Relaxed structures: Fm-3m MgO(100) on I4/m Ba2CaWO6(001)

4 cells of MgO(100) on 1 of Ba2CaWO6(001), with [01-1] along [100]; the film is strained by +0.1% and +0.1% in the plane and +0.2% along its normal. The learned potential PET-MAD placed the film on the substrate, for up to three pairs of terminations. DFT then relaxed up to 6 Å on each side of the interface, with the rest of the substrate held and the rest of the film rigid, and the same atoms of each slab alone.

The interface (10 Ba, 5 Ca, 36 Mg, 66 O and 5 W atoms), relaxed in r2SCAN+rVV10:
122
Lattice="5.9248 0 0 0 5.9248 0 0 0 51.2" pbc="T T F"
O 0.256 5.586 6.588
O 2.94 3.073 6.939
Ba 5.882 3.109 6.878
Ba 2.755 5.875 6.889
Ca 5.881 0.01 8.815
O 4.086 1.411 8.792
O 1.399 1.8 8.807
W 2.94 2.955 8.854
O 4.487 4.112 8.919
O 1.785 4.493 8.973
O 2.956 2.867 10.784
Ba 2.966 0.006 11.008
Ba 0.012 2.97 11.001
O 5.916 0.013 11.145
W 0 0 13.065
O 1.396 1.32 13.065
O 4.605 1.396 13.065
Ca 2.962 2.962 13.065
O 1.32 4.529 13.065
O 4.529 4.605 13.065
O 0 0 14.986
Ba 2.962 0 15.16
Ba 0 2.962 15.16
O 2.962 2.962 15.334
Ca 0 0 17.256
O 1.566 1.643 17.256
O 4.282 1.566 17.256
W 2.962 2.962 17.256
O 4.359 4.282 17.256
O 1.643 4.359 17.256
O 2.962 2.962 19.177
Ba 2.962 0 19.351
Ba 0 2.962 19.351
O 0 0 19.525
O 4.658 1.446 21.449
Ca 2.962 2.961 21.422
O 4.478 4.657 21.45
W 5.924 5.924 21.444
O 1.446 1.266 21.45
O 1.266 4.477 21.451
O 5.923 0.001 23.366
Ba 5.923 2.958 23.612
Ba 2.96 5.923 23.614
O 2.962 2.958 23.687
W 2.961 2.959 25.544
O 1.613 1.619 25.633
O 4.3 1.609 25.634
O 1.622 4.307 25.633
O 4.309 4.298 25.634
Ca 5.923 5.921 25.586
O 2.961 2.958 27.655
Mg 1.469 1.468 27.829
Mg 4.451 1.467 27.829
Mg 1.47 4.449 27.829
Mg 4.452 4.449 27.829
O 5.923 5.92 27.842
O 5.923 2.958 27.928
O 2.961 5.92 27.927
Mg 5.923 2.958 29.948
Mg 2.961 5.92 29.948
O 1.49 1.488 29.954
O 4.431 1.488 29.954
Mg 2.961 2.958 30.002
O 1.49 4.428 29.954
O 4.431 4.428 29.954
Mg 5.923 5.92 29.956
Mg 1.479 1.476 32.059
Mg 4.443 1.476 32.059
O 2.961 2.958 32.067
O 5.923 2.958 32.061
Mg 1.479 4.44 32.059
Mg 4.443 4.44 32.059
O 2.961 5.92 32.06
O 5.923 5.92 32.051
O 1.48 1.476 34.158
O 4.442 1.476 34.158
Mg 2.961 2.958 34.158
Mg 5.923 2.958 34.158
O 1.48 4.439 34.158
O 4.442 4.439 34.158
Mg 2.961 5.92 34.158
Mg 5.923 5.92 34.158
Mg 1.48 1.476 36.254
Mg 4.442 1.476 36.254
O 2.961 2.958 36.254
O 5.923 2.958 36.254
Mg 1.48 4.439 36.254
Mg 4.442 4.439 36.254
O 2.961 5.92 36.254
O 5.923 5.92 36.254
O 1.48 1.476 38.35
O 4.442 1.476 38.35
Mg 2.961 2.958 38.35
Mg 5.923 2.958 38.35
O 1.48 4.439 38.35
O 4.442 4.439 38.35
Mg 2.961 5.92 38.35
Mg 5.923 5.92 38.35
Mg 1.477 1.476 40.449
Mg 4.44 1.476 40.449
O 2.959 2.957 40.432
O 5.921 2.957 40.432
Mg 1.477 4.438 40.449
Mg 4.44 4.438 40.449
O 2.959 5.92 40.432
O 5.921 5.92 40.432
O 1.477 1.476 42.524
O 4.439 1.476 42.524
Mg 2.958 2.957 42.542
Mg 5.921 2.957 42.542
O 1.477 4.438 42.524
O 4.439 4.438 42.524
Mg 2.958 5.92 42.542
Mg 5.921 5.92 42.542
Mg 1.477 1.476 44.629
Mg 4.439 1.476 44.629
O 2.959 2.957 44.645
O 5.921 2.957 44.645
Mg 1.477 4.438 44.629
Mg 4.439 4.438 44.629
O 2.959 5.92 44.645
O 5.921 5.92 44.645

The strained slab of Fm-3m MgO(100) alone (36 Mg and 36 O atoms), relaxed in r2SCAN+rVV10:
72
Lattice="5.9248 0 0 0 5.9248 0 0 0 30.24" pbc="T T F"
Mg 1.481 1.475 6.742
Mg 4.443 1.475 6.742
O -0.001 2.956 6.702
O 2.962 2.956 6.702
Mg 1.481 4.437 6.742
Mg 4.443 4.437 6.742
O -0.001 5.918 6.702
O 2.962 5.918 6.702
O 1.481 1.475 8.828
O 4.443 1.475 8.828
Mg 0 2.956 8.821
Mg 2.962 2.956 8.821
O 1.481 4.437 8.828
O 4.443 4.437 8.828
Mg 0 5.918 8.821
Mg 2.962 5.918 8.821
Mg 1.481 1.475 10.925
Mg 4.443 1.475 10.925
O 0 2.956 10.924
O 2.962 2.956 10.924
Mg 1.481 4.437 10.925
Mg 4.443 4.437 10.925
O 0 5.918 10.924
O 2.962 5.918 10.924
O 1.481 1.475 13.024
O 4.443 1.475 13.024
Mg 0 2.956 13.024
Mg 2.962 2.956 13.024
O 1.481 4.437 13.024
O 4.443 4.437 13.024
Mg 0 5.918 13.024
Mg 2.962 5.918 13.024
Mg 1.481 1.475 15.12
Mg 4.443 1.475 15.12
O 0 2.956 15.12
O 2.962 2.956 15.12
Mg 1.481 4.437 15.12
Mg 4.443 4.437 15.12
O 0 5.918 15.12
O 2.962 5.918 15.12
O 1.481 1.475 17.216
O 4.443 1.475 17.216
Mg 0 2.956 17.216
Mg 2.962 2.956 17.216
O 1.481 4.437 17.216
O 4.443 4.437 17.216
Mg 0 5.918 17.216
Mg 2.962 5.918 17.216
Mg 1.479 1.474 19.315
Mg 4.441 1.474 19.315
O 2.96 2.955 19.298
O 5.923 2.955 19.298
Mg 1.479 4.437 19.315
Mg 4.441 4.437 19.315
O 2.96 5.918 19.298
O 5.923 5.918 19.298
O 1.478 1.474 21.39
O 4.441 1.474 21.39
Mg 2.96 2.956 21.408
Mg 5.922 2.956 21.408
O 1.478 4.436 21.39
O 4.441 4.436 21.39
Mg 2.96 5.918 21.408
Mg 5.922 5.918 21.408
Mg 1.478 1.474 23.495
Mg 4.441 1.474 23.495
O 2.96 2.956 23.512
O 5.923 2.956 23.512
Mg 1.478 4.437 23.495
Mg 4.441 4.437 23.495
O 2.96 5.918 23.512
O 5.923 5.918 23.512

The interface (10 Ba, 5 Ca, 36 Mg, 66 O and 5 W atoms), relaxed in r2SCAN+rVV10:
122
Lattice="5.9248 0 0 0 5.9248 0 0 0 51.84" pbc="T T F"
Ca 2.965 2.96 6.743
O 1.341 1.306 6.913
O 4.62 1.337 6.923
O 1.31 4.583 6.929
O 4.59 4.616 6.93
W 0.003 0 7.131
O 0.006 0.006 8.937
Ba 2.967 0 8.908
Ba 0.004 2.962 8.905
O 2.962 2.955 9.095
W 2.962 2.96 11.031
O 4.269 1.552 11.06
O 1.556 1.654 11.058
O 4.37 4.267 11.05
O 1.655 4.366 11.053
Ca 0 5.922 11.137
O 2.962 2.962 12.979
Ba 2.962 0 13.153
Ba 0 2.962 13.153
O 0 0 13.328
W 0 0 15.249
O 1.396 1.32 15.249
O 4.605 1.396 15.249
Ca 2.962 2.962 15.249
O 1.32 4.529 15.249
O 4.529 4.605 15.249
O 0 0 17.17
Ba 2.962 0 17.345
Ba 0 2.962 17.345
O 2.962 2.962 17.519
Ca 0 0 19.44
O 1.566 1.643 19.44
O 4.282 1.566 19.44
W 2.962 2.962 19.44
O 4.359 4.282 19.44
O 1.643 4.359 19.44
O 2.966 2.966 21.357
Ba 2.972 0.006 21.509
Ba 0.007 2.973 21.509
O 5.899 5.898 21.708
W 0.013 0.013 23.639
O 1.377 1.359 23.56
O 4.594 1.387 23.615
O 1.369 4.574 23.613
O 4.571 4.587 23.641
Ca 2.989 2.989 23.679
Ba 2.995 0.141 25.548
Ba 0.136 2.998 25.547
O 0.012 0.006 25.56
O 2.758 2.75 25.901
Mg 2.814 2.799 27.923
Mg 5.777 5.762 28.207
O 1.318 1.301 28.307
O 4.282 1.286 28.282
O 1.302 4.266 28.282
O 4.298 4.281 28.276
Mg 5.751 2.774 28.538
Mg 2.792 5.734 28.538
O 5.764 5.748 30.434
Mg 1.333 1.317 30.456
Mg 4.269 1.311 30.46
O 2.805 2.789 30.486
O 5.76 2.784 30.493
Mg 1.328 4.253 30.46
Mg 4.275 4.258 30.462
O 2.801 5.743 30.493
O 1.319 1.303 32.566
O 4.285 1.302 32.567
Mg 2.803 2.787 32.564
Mg 5.764 2.785 32.583
O 1.318 4.269 32.567
O 4.286 4.27 32.568
Mg 2.802 5.748 32.583
Mg 5.766 5.749 32.553
Mg 1.322 1.306 34.67
Mg 4.284 1.306 34.67
O 2.803 2.787 34.67
O 5.765 2.787 34.67
Mg 1.322 4.268 34.67
Mg 4.284 4.268 34.67
O 2.803 5.749 34.67
O 5.765 5.749 34.67
O 1.322 1.306 36.767
O 4.284 1.306 36.767
Mg 2.803 2.787 36.767
Mg 5.765 2.787 36.767
O 1.322 4.268 36.767
O 4.284 4.268 36.767
Mg 2.803 5.749 36.767
Mg 5.765 5.749 36.767
Mg 1.322 1.306 38.863
Mg 4.284 1.306 38.863
O 2.803 2.787 38.863
O 5.765 2.787 38.863
Mg 1.322 4.268 38.863
Mg 4.284 4.268 38.863
O 2.803 5.749 38.863
O 5.765 5.749 38.863
O 1.32 1.305 40.944
O 4.282 1.305 40.944
O 1.32 4.268 40.944
O 4.282 4.268 40.944
Mg 2.801 2.787 40.961
Mg 5.763 2.787 40.961
Mg 2.801 5.749 40.961
Mg 5.763 5.749 40.961
O 2.8 2.787 43.036
O 5.763 2.787 43.036
O 2.8 5.749 43.036
O 5.763 5.749 43.036
Mg 1.319 1.306 43.055
Mg 4.282 1.306 43.055
Mg 1.319 4.268 43.055
Mg 4.282 4.268 43.055
Mg 2.8 2.787 45.142
Mg 5.763 2.787 45.142
Mg 2.8 5.749 45.142
Mg 5.763 5.749 45.142
O 1.32 1.306 45.158
O 4.282 1.306 45.158
O 1.32 4.268 45.158
O 4.282 4.268 45.158
